Relaxed structures from a DFT study of the reaction H2(g) + Cl* → H* + HCl(g) (exchange with a surface group; the two bonds swap partners) at a surface Si atom on Cl-covered Si(001)-2×1, strained by +1.5% in its plane

They can include metastable forms and reference structures, such as a clean host or a free molecule. Learned potentials proposed many of the starting structures, and made any amorphous part.

A slab (Cl16H32Si112), relaxed in r2SCAN+rVV10 with the first 64 atoms held:
160
Lattice="15.6054 0 0 0 15.6054 0 0 0 30" pbc="T T F"
H 1.951 0.807 6
H 5.852 0.807 6
H 9.753 0.807 6
H 13.655 0.807 6
H 1.951 3.094 6
H 5.852 3.094 6
H 9.753 3.094 6
H 13.655 3.094 6
H 1.951 4.708 6
H 5.852 4.708 6
H 9.753 4.708 6
H 13.655 4.708 6
H 1.951 6.996 6
H 5.852 6.996 6
H 9.753 6.996 6
H 13.655 6.996 6
H 1.951 8.61 6
H 5.852 8.61 6
H 9.753 8.61 6
H 13.655 8.61 6
H 1.951 10.897 6
H 5.852 10.897 6
H 9.753 10.897 6
H 13.655 10.897 6
H 1.951 12.511 6
H 5.852 12.511 6
H 9.753 12.511 6
H 13.655 12.511 6
H 1.951 14.798 6
H 5.852 14.798 6
H 9.753 14.798 6
H 13.655 14.798 6
Si 1.951 1.951 6.955
Si 5.852 1.951 6.955
Si 9.753 1.951 6.955
Si 13.655 1.951 6.955
Si 1.951 5.852 6.955
Si 5.852 5.852 6.955
Si 9.753 5.852 6.955
Si 13.655 5.852 6.955
Si 1.951 9.753 6.955
Si 5.852 9.753 6.955
Si 9.753 9.753 6.955
Si 13.655 9.753 6.955
Si 1.951 13.655 6.955
Si 5.852 13.655 6.955
Si 9.753 13.655 6.955
Si 13.655 13.655 6.955
Si 0 1.951 8.3
Si 3.901 1.951 8.3
Si 7.803 1.951 8.3
Si 11.704 1.951 8.3
Si 0 5.852 8.3
Si 3.901 5.852 8.3
Si 7.803 5.852 8.3
Si 11.704 5.852 8.3
Si 0 9.753 8.3
Si 3.901 9.753 8.3
Si 7.803 9.753 8.3
Si 11.704 9.753 8.3
Si 0 13.655 8.3
Si 3.901 13.655 8.3
Si 7.803 13.655 8.3
Si 11.704 13.655 8.3
Si 3.933 0 9.642
Si 7.771 0 9.642
Si 11.736 0 9.642
Si 15.574 0 9.642
Si 3.933 3.901 9.642
Si 7.771 3.901 9.642
Si 11.736 3.901 9.642
Si 15.574 3.901 9.642
Si 3.933 7.803 9.642
Si 7.771 7.803 9.642
Si 11.736 7.803 9.642
Si 15.574 7.803 9.642
Si 3.933 11.704 9.642
Si 7.771 11.704 9.642
Si 11.736 11.704 9.642
Si 15.574 11.704 9.642
Si 1.951 0 10.901
Si 9.753 0 10.901
Si 1.951 3.902 10.901
Si 9.753 3.901 10.901
Si 1.951 7.803 10.901
Si 9.753 7.803 10.901
Si 1.951 11.704 10.901
Si 9.753 11.704 10.901
Si 5.852 0 11.068
Si 13.655 0 11.068
Si 5.852 3.901 11.068
Si 13.655 3.901 11.068
Si 5.852 7.803 11.068
Si 13.655 7.803 11.068
Si 5.852 11.704 11.068
Si 13.655 11.704 11.068
Si 1.951 1.951 12.205
Si 9.753 1.951 12.205
Si 1.951 5.852 12.205
Si 9.753 5.852 12.205
Si 1.951 9.754 12.205
Si 9.753 9.753 12.205
Si 1.951 13.655 12.205
Si 9.753 13.655 12.205
Si 5.852 1.951 12.454
Si 13.655 1.951 12.454
Si 5.852 5.852 12.454
Si 13.654 5.852 12.454
Si 5.852 9.753 12.454
Si 13.655 9.753 12.454
Si 5.852 13.655 12.454
Si 13.654 13.655 12.454
Si 0.104 1.951 13.681
Si 3.797 1.951 13.682
Si 7.906 1.951 13.682
Si 11.6 1.951 13.682
Si 0.104 5.852 13.682
Si 3.797 5.852 13.682
Si 7.906 5.852 13.682
Si 11.6 5.852 13.682
Si 0.104 9.753 13.681
Si 3.797 9.754 13.682
Si 7.906 9.753 13.682
Si 11.6 9.753 13.682
Si 0.104 13.655 13.682
Si 3.797 13.655 13.682
Si 7.906 13.655 13.681
Si 11.6 13.655 13.682
Si 0.736 0 14.875
Si 3.166 0 14.875
Si 8.538 0 14.874
Si 10.968 0 14.875
Si 0.735 3.901 14.875
Si 3.165 3.901 14.875
Si 8.538 3.901 14.875
Si 10.968 3.902 14.875
Si 0.735 7.803 14.874
Si 3.166 7.803 14.874
Si 8.538 7.803 14.875
Si 10.968 7.803 14.875
Si 0.735 11.704 14.875
Si 3.166 11.704 14.875
Si 8.538 11.704 14.874
Si 10.968 11.704 14.875
Cl 0.043 0 16.815
Cl 3.858 0.001 16.815
Cl 7.846 -0.001 16.815
Cl 11.661 0 16.815
Cl 0.042 3.901 16.815
Cl 3.857 3.902 16.816
Cl 7.846 3.901 16.815
Cl 11.659 3.902 16.815
Cl 0.043 7.803 16.815
Cl 3.858 7.803 16.815
Cl 7.846 7.802 16.816
Cl 11.66 7.803 16.816
Cl 0.043 11.704 16.815
Cl 3.857 11.705 16.816
Cl 7.846 11.704 16.815
Cl 11.661 11.704 16.815

A slab (Cl16H34Si112), relaxed in r2SCAN+rVV10 with the first 64 atoms held:
162
Lattice="15.6054 0 0 0 15.6054 0 0 0 30" pbc="T T F"
H 1.951 0.807 6
H 5.852 0.807 6
H 9.753 0.807 6
H 13.655 0.807 6
H 1.951 3.094 6
H 5.852 3.094 6
H 9.753 3.094 6
H 13.655 3.094 6
H 1.951 4.708 6
H 5.852 4.708 6
H 9.753 4.708 6
H 13.655 4.708 6
H 1.951 6.996 6
H 5.852 6.996 6
H 9.753 6.996 6
H 13.655 6.996 6
H 1.951 8.61 6
H 5.852 8.61 6
H 9.753 8.61 6
H 13.655 8.61 6
H 1.951 10.897 6
H 5.852 10.897 6
H 9.753 10.897 6
H 13.655 10.897 6
H 1.951 12.511 6
H 5.852 12.511 6
H 9.753 12.511 6
H 13.655 12.511 6
H 1.951 14.798 6
H 5.852 14.798 6
H 9.753 14.798 6
H 13.655 14.798 6
Si 1.951 1.951 6.955
Si 5.852 1.951 6.955
Si 9.753 1.951 6.955
Si 13.655 1.951 6.955
Si 1.951 5.852 6.955
Si 5.852 5.852 6.955
Si 9.753 5.852 6.955
Si 13.655 5.852 6.955
Si 1.951 9.753 6.955
Si 5.852 9.753 6.955
Si 9.753 9.753 6.955
Si 13.655 9.753 6.955
Si 1.951 13.655 6.955
Si 5.852 13.655 6.955
Si 9.753 13.655 6.955
Si 13.655 13.655 6.955
Si 0 1.951 8.3
Si 3.901 1.951 8.3
Si 7.803 1.951 8.3
Si 11.704 1.951 8.3
Si 0 5.852 8.3
Si 3.901 5.852 8.3
Si 7.803 5.852 8.3
Si 11.704 5.852 8.3
Si 0 9.753 8.3
Si 3.901 9.753 8.3
Si 7.803 9.753 8.3
Si 11.704 9.753 8.3
Si 0 13.655 8.3
Si 3.901 13.655 8.3
Si 7.803 13.655 8.3
Si 11.704 13.655 8.3
Si 3.933 0 9.642
Si 7.771 0 9.642
Si 11.736 0 9.642
Si 15.574 0 9.642
Si 3.933 3.902 9.642
Si 7.771 3.901 9.642
Si 11.735 3.901 9.642
Si 15.574 3.902 9.642
Si 3.933 7.803 9.643
Si 7.771 7.803 9.642
Si 11.736 7.803 9.642
Si 15.574 7.803 9.642
Si 3.933 11.704 9.642
Si 7.772 11.704 9.642
Si 11.736 11.704 9.642
Si 15.574 11.704 9.642
Si 1.951 0 10.901
Si 9.754 0 10.901
Si 1.951 3.901 10.901
Si 9.753 3.902 10.901
Si 1.951 7.803 10.901
Si 9.754 7.803 10.901
Si 1.951 11.704 10.901
Si 9.754 11.704 10.901
Si 5.852 0 11.068
Si 13.655 0 11.068
Si 5.852 3.901 11.068
Si 13.655 3.901 11.068
Si 5.852 7.803 11.069
Si 13.655 7.803 11.068
Si 5.852 11.704 11.068
Si 13.655 11.704 11.068
Si 1.951 1.951 12.205
Si 9.753 1.951 12.205
Si 1.951 5.852 12.205
Si 9.753 5.852 12.205
Si 1.95 9.753 12.205
Si 9.753 9.754 12.205
Si 1.951 13.655 12.205
Si 9.753 13.655 12.205
Si 5.852 1.951 12.454
Si 13.655 1.951 12.454
Si 5.852 5.852 12.455
Si 13.654 5.852 12.455
Si 5.852 9.754 12.455
Si 13.655 9.754 12.454
Si 5.852 13.655 12.454
Si 13.655 13.655 12.454
Si 0.104 1.951 13.682
Si 3.797 1.951 13.682
Si 7.906 1.951 13.682
Si 11.6 1.951 13.682
Si 0.103 5.852 13.682
Si 3.797 5.852 13.682
Si 7.906 5.852 13.682
Si 11.6 5.852 13.682
Si 0.104 9.753 13.682
Si 3.798 9.754 13.682
Si 7.907 9.753 13.682
Si 11.6 9.753 13.682
Si 0.104 13.655 13.682
Si 3.797 13.655 13.682
Si 7.906 13.654 13.682
Si 11.6 13.655 13.682
Si 0.736 0 14.875
Si 3.166 0 14.875
Si 8.538 0 14.875
Si 10.969 0 14.875
Si 0.735 3.901 14.875
Si 3.165 3.901 14.875
Si 8.538 3.901 14.875
Si 10.968 3.902 14.875
Si 0.735 7.803 14.875
Si 3.166 7.803 14.875
Si 8.538 7.803 14.876
Si 10.968 7.803 14.875
Si 0.735 11.704 14.875
Si 3.166 11.705 14.875
Si 8.538 11.704 14.875
Si 10.968 11.704 14.875
Cl 0.044 0 16.816
Cl 3.859 0.002 16.815
Cl 7.847 0 16.816
Cl 11.661 0 16.815
Cl 0.041 3.9 16.815
Cl 3.856 3.9 16.816
Cl 7.845 3.903 16.816
Cl 11.66 3.902 16.816
Cl 0.042 7.803 16.816
Cl 3.857 7.804 16.815
Cl 7.847 7.803 16.816
Cl 11.66 7.803 16.815
Cl 0.042 11.704 16.815
Cl 3.857 11.705 16.816
Cl 7.845 11.704 16.816
Cl 11.661 11.704 16.815
H 5.582 6.042 22.241
H 6.139 5.552 22.251

A slab (Cl16H34Si112), relaxed in r2SCAN+rVV10 with the first 64 atoms held:
162
Lattice="15.6054 0 0 0 15.6054 0 0 0 30" pbc="T T F"
H 1.951 0.807 6
H 5.852 0.807 6
H 9.753 0.807 6
H 13.655 0.807 6
H 1.951 3.094 6
H 5.852 3.094 6
H 9.753 3.094 6
H 13.655 3.094 6
H 1.951 4.708 6
H 5.852 4.708 6
H 9.753 4.708 6
H 13.655 4.708 6
H 1.951 6.996 6
H 5.852 6.996 6
H 9.753 6.996 6
H 13.655 6.996 6
H 1.951 8.61 6
H 5.852 8.61 6
H 9.753 8.61 6
H 13.655 8.61 6
H 1.951 10.897 6
H 5.852 10.897 6
H 9.753 10.897 6
H 13.655 10.897 6
H 1.951 12.511 6
H 5.852 12.511 6
H 9.753 12.511 6
H 13.655 12.511 6
H 1.951 14.798 6
H 5.852 14.798 6
H 9.753 14.798 6
H 13.655 14.798 6
Si 1.951 1.951 6.955
Si 5.852 1.951 6.955
Si 9.753 1.951 6.955
Si 13.655 1.951 6.955
Si 1.951 5.852 6.955
Si 5.852 5.852 6.955
Si 9.753 5.852 6.955
Si 13.655 5.852 6.955
Si 1.951 9.753 6.955
Si 5.852 9.753 6.955
Si 9.753 9.753 6.955
Si 13.655 9.753 6.955
Si 1.951 13.655 6.955
Si 5.852 13.655 6.955
Si 9.753 13.655 6.955
Si 13.655 13.655 6.955
Si 0 1.951 8.3
Si 3.901 1.951 8.3
Si 7.803 1.951 8.3
Si 11.704 1.951 8.3
Si 0 5.852 8.3
Si 3.901 5.852 8.3
Si 7.803 5.852 8.3
Si 11.704 5.852 8.3
Si 0 9.753 8.3
Si 3.901 9.753 8.3
Si 7.803 9.753 8.3
Si 11.704 9.753 8.3
Si 0 13.655 8.3
Si 3.901 13.655 8.3
Si 7.803 13.655 8.3
Si 11.704 13.655 8.3
Si 3.933 0 9.642
Si 7.771 0 9.642
Si 11.736 0 9.642
Si 15.574 0 9.642
Si 3.933 3.901 9.642
Si 7.771 3.901 9.642
Si 11.736 3.901 9.642
Si 15.574 3.901 9.642
Si 3.933 7.803 9.642
Si 7.771 7.803 9.642
Si 11.736 7.803 9.642
Si 15.574 7.803 9.642
Si 3.933 11.704 9.642
Si 7.771 11.704 9.642
Si 11.736 11.704 9.642
Si 15.574 11.704 9.642
Si 1.951 0 10.901
Si 9.753 0 10.901
Si 1.951 3.901 10.901
Si 9.753 3.901 10.901
Si 1.951 7.803 10.901
Si 9.753 7.803 10.901
Si 1.951 11.704 10.901
Si 9.753 11.704 10.901
Si 5.852 0 11.068
Si 13.655 0 11.068
Si 5.852 3.901 11.068
Si 13.655 3.901 11.068
Si 5.852 7.803 11.068
Si 13.655 7.803 11.068
Si 5.852 11.704 11.068
Si 13.655 11.704 11.068
Si 1.951 1.951 12.205
Si 9.753 1.951 12.205
Si 1.951 5.852 12.205
Si 9.753 5.852 12.204
Si 1.95 9.753 12.205
Si 9.754 9.753 12.205
Si 1.951 13.655 12.205
Si 9.753 13.655 12.204
Si 5.852 1.951 12.454
Si 13.655 1.951 12.454
Si 5.852 5.852 12.454
Si 13.654 5.852 12.454
Si 5.852 9.753 12.454
Si 13.654 9.753 12.455
Si 5.852 13.655 12.454
Si 13.654 13.655 12.454
Si 0.104 1.951 13.682
Si 3.797 1.951 13.682
Si 7.906 1.951 13.682
Si 11.6 1.951 13.682
Si 0.104 5.852 13.682
Si 3.797 5.852 13.682
Si 7.907 5.852 13.681
Si 11.6 5.852 13.681
Si 0.104 9.753 13.682
Si 3.797 9.754 13.682
Si 7.907 9.753 13.681
Si 11.6 9.754 13.682
Si 0.104 13.654 13.682
Si 3.797 13.655 13.682
Si 7.907 13.655 13.681
Si 11.6 13.655 13.682
Si 0.736 0 14.874
Si 3.166 0 14.874
Si 8.538 0 14.874
Si 10.969 0 14.874
Si 0.735 3.901 14.875
Si 3.166 3.901 14.875
Si 8.538 3.901 14.874
Si 10.968 3.901 14.874
Si 0.735 7.802 14.874
Si 3.166 7.803 14.874
Si 8.538 7.803 14.874
Si 10.969 7.803 14.875
Si 0.735 11.704 14.874
Si 3.166 11.704 14.875
Si 8.538 11.704 14.874
Si 10.968 11.704 14.875
Cl 0.043 -0.001 16.815
Cl 3.858 0 16.815
Cl 7.846 0 16.815
Cl 11.661 0 16.815
Cl 0.043 3.901 16.815
Cl 3.857 3.902 16.816
Cl 7.847 3.901 16.815
Cl 11.66 3.902 16.815
Cl 0.043 7.802 16.815
Cl 3.859 7.803 16.814
Cl 7.845 7.801 16.815
Cl 11.661 7.801 16.815
Cl 0.044 11.703 16.815
Cl 3.857 11.705 16.815
Cl 7.841 11.707 16.813
Cl 11.659 11.705 16.816
H 9.374 9.845 19.106
H 10.055 9.692 19.356

A slab (Cl15H33Si112), relaxed in r2SCAN+rVV10 with the first 64 atoms held:
160
Lattice="15.6054 0 0 0 15.6054 0 0 0 30" pbc="T T F"
H 1.951 0.807 6
H 5.852 0.807 6
H 9.753 0.807 6
H 13.655 0.807 6
H 1.951 3.094 6
H 5.852 3.094 6
H 9.753 3.094 6
H 13.655 3.094 6
H 1.951 4.708 6
H 5.852 4.708 6
H 9.753 4.708 6
H 13.655 4.708 6
H 1.951 6.996 6
H 5.852 6.996 6
H 9.753 6.996 6
H 13.655 6.996 6
H 1.951 8.61 6
H 5.852 8.61 6
H 9.753 8.61 6
H 13.655 8.61 6
H 1.951 10.897 6
H 5.852 10.897 6
H 9.753 10.897 6
H 13.655 10.897 6
H 1.951 12.511 6
H 5.852 12.511 6
H 9.753 12.511 6
H 13.655 12.511 6
H 1.951 14.798 6
H 5.852 14.798 6
H 9.753 14.798 6
H 13.655 14.798 6
Si 1.951 1.951 6.955
Si 5.852 1.951 6.955
Si 9.753 1.951 6.955
Si 13.655 1.951 6.955
Si 1.951 5.852 6.955
Si 5.852 5.852 6.955
Si 9.753 5.852 6.955
Si 13.655 5.852 6.955
Si 1.951 9.753 6.955
Si 5.852 9.753 6.955
Si 9.753 9.753 6.955
Si 13.655 9.753 6.955
Si 1.951 13.655 6.955
Si 5.852 13.655 6.955
Si 9.753 13.655 6.955
Si 13.655 13.655 6.955
Si 0 1.951 8.3
Si 3.901 1.951 8.3
Si 7.803 1.951 8.3
Si 11.704 1.951 8.3
Si 0 5.852 8.3
Si 3.901 5.852 8.3
Si 7.803 5.852 8.3
Si 11.704 5.852 8.3
Si 0 9.753 8.3
Si 3.901 9.753 8.3
Si 7.803 9.753 8.3
Si 11.704 9.753 8.3
Si 0 13.655 8.3
Si 3.901 13.655 8.3
Si 7.803 13.655 8.3
Si 11.704 13.655 8.3
Si 3.933 0 9.643
Si 7.771 0 9.643
Si 11.734 0 9.643
Si 15.573 0 9.642
Si 3.934 3.902 9.643
Si 7.772 3.901 9.642
Si 11.736 3.901 9.642
Si 15.573 3.902 9.643
Si 3.933 7.803 9.642
Si 7.772 7.803 9.642
Si 11.736 7.803 9.642
Si 15.574 7.803 9.642
Si 3.934 11.704 9.643
Si 7.772 11.705 9.642
Si 11.736 11.705 9.642
Si 15.573 11.704 9.643
Si 1.95 0 10.9
Si 9.752 0 10.904
Si 1.95 3.901 10.9
Si 9.754 3.9 10.9
Si 1.95 7.803 10.9
Si 9.754 7.803 10.9
Si 1.95 11.704 10.901
Si 9.754 11.705 10.9
Si 5.852 0 11.069
Si 13.654 0 11.068
Si 5.854 3.902 11.069
Si 13.654 3.902 11.069
Si 5.852 7.803 11.067
Si 13.654 7.803 11.068
Si 5.854 11.704 11.069
Si 13.654 11.703 11.069
Si 1.95 1.951 12.204
Si 9.751 1.952 12.207
Si 9.751 5.85 12.2
Si 1.949 5.852 12.204
Si 1.949 9.753 12.204
Si 9.751 9.755 12.201
Si 1.95 13.655 12.205
Si 9.751 13.654 12.207
Si 5.852 1.951 12.455
Si 13.654 1.951 12.454
Si 5.857 5.853 12.455
Si 13.652 5.854 12.456
Si 5.857 9.752 12.455
Si 13.652 9.751 12.456
Si 5.852 13.655 12.455
Si 13.654 13.655 12.454
Si 0.103 1.951 13.681
Si 3.797 1.95 13.681
Si 7.905 1.952 13.687
Si 11.599 1.951 13.682
Si 0.104 5.853 13.683
Si 3.799 5.851 13.677
Si 7.913 5.863 13.683
Si 11.594 5.854 13.68
Si 7.913 9.742 13.684
Si 0.104 9.752 13.683
Si 3.799 9.755 13.677
Si 11.594 9.751 13.68
Si 0.103 13.655 13.682
Si 3.797 13.655 13.681
Si 7.904 13.653 13.687
Si 11.599 13.655 13.682
Si 0.735 0 14.875
Si 3.165 0 14.874
Si 8.538 0 14.877
Si 10.969 0 14.875
Si 0.735 3.901 14.874
Si 3.165 3.902 14.872
Si 8.537 3.909 14.87
Si 10.967 3.902 14.872
Si 0.741 7.803 14.877
Si 3.172 7.803 14.867
Si 8.535 7.802 14.898
Si 10.956 7.803 14.878
Si 0.735 11.704 14.874
Si 3.166 11.703 14.872
Si 8.537 11.697 14.871
Si 10.968 11.703 14.872
H 8.042 7.802 16.303
Cl 0.044 0 16.815
Cl 3.858 0.001 16.815
Cl 7.85 -0.001 16.819
Cl 11.662 0 16.815
Cl 0.044 3.9 16.815
Cl 3.856 3.902 16.814
Cl 7.85 3.944 16.816
Cl 11.658 3.903 16.814
Cl 0.06 7.803 16.822
Cl 3.889 7.803 16.802
Cl 11.695 7.803 16.806
Cl 0.046 11.704 16.816
Cl 3.856 11.704 16.814
Cl 7.85 11.662 16.816
Cl 11.66 11.703 16.813
